Relaxed surfaces of Sc2S3 (Immm)

Miller indices refer to the conventional cell with roughly a = 3.7 Å, b = 11.0 Å, c = 5.2 Å. A slab's termination, or an adsorbate's site, needn't be the most stable one. Unless it was free, the lattice is the bulk crystal's, which may come from another functional.

A (011) slab (9 S and 6 Sc atoms), relaxed in r2SCAN:
15
Lattice="3.6748 0 0 1.8374 6.2767 0 0 0 27.1952" pbc="T T F"
S 3.675 4.083 7.483
Sc 1.837 2.685 8.389
S 3.675 0.869 8.786
Sc 3.675 5.51 9.584
S 1.837 3.941 10.485
S 1.837 0.122 12.089
Sc 1.837 4.825 12.913
S 3.675 3.137 13.598
Sc 1.837 1.449 14.283
S 1.837 6.152 15.107
S 1.837 2.333 16.71
Sc 3.675 0.764 17.611
S 3.675 5.405 18.409
Sc 1.837 3.589 18.806
S 3.675 2.191 19.712

A (001) slab (18 S and 12 Sc atoms), relaxed in r2SCAN:
30
Lattice="3.6748 0 0 0 11.4601 0 0 0 27.7095" pbc="T T F"
S 1.837 5.73 7.152
S 1.837 2.246 7.411
S 1.837 9.215 7.411
Sc 0 3.899 7.622
Sc 0 7.561 7.622
Sc 1.837 1.834 9.915
Sc 1.837 9.626 9.915
S 0 0 9.956
S 0 3.648 10.055
S 0 7.812 10.055
S 1.837 2.136 12.541
S 1.837 9.325 12.541
Sc 0 3.906 12.633
S 1.837 5.73 12.615
Sc 0 7.554 12.633
S 0 0 15.094
Sc 1.837 1.824 15.076
Sc 1.837 9.636 15.076
S 0 3.594 15.169
S 0 7.866 15.169
S 1.837 2.082 17.655
S 1.837 9.378 17.655
Sc 0 3.896 17.794
S 1.837 5.73 17.754
Sc 0 7.564 17.794
Sc 1.837 1.831 20.088
Sc 1.837 9.63 20.088
S 0 3.484 20.299
S 0 7.976 20.299
S 0 0 20.557
